Relaxed crystal structures

HgZn3Se4 (Pmn21), relaxed in r2SCAN:
{"group": "Pmn2_1", "cell": {"a": 8.17, "b": 7.07, "c": 6.717}, "sites": [["Hg", "2a", 0, 0.1652, 0], ["Zn", "2a", 0, 0.8264, 0.4952], ["Zn", "4b", 0.2495, 0.3353, 0.4937], ["Se", "2a", 0, 0.1611, 0.3956], ["Se", "2a", 0, 0.8112, 0.861], ["Se", "4b", 0.2364, 0.6577, 0.3596]]}
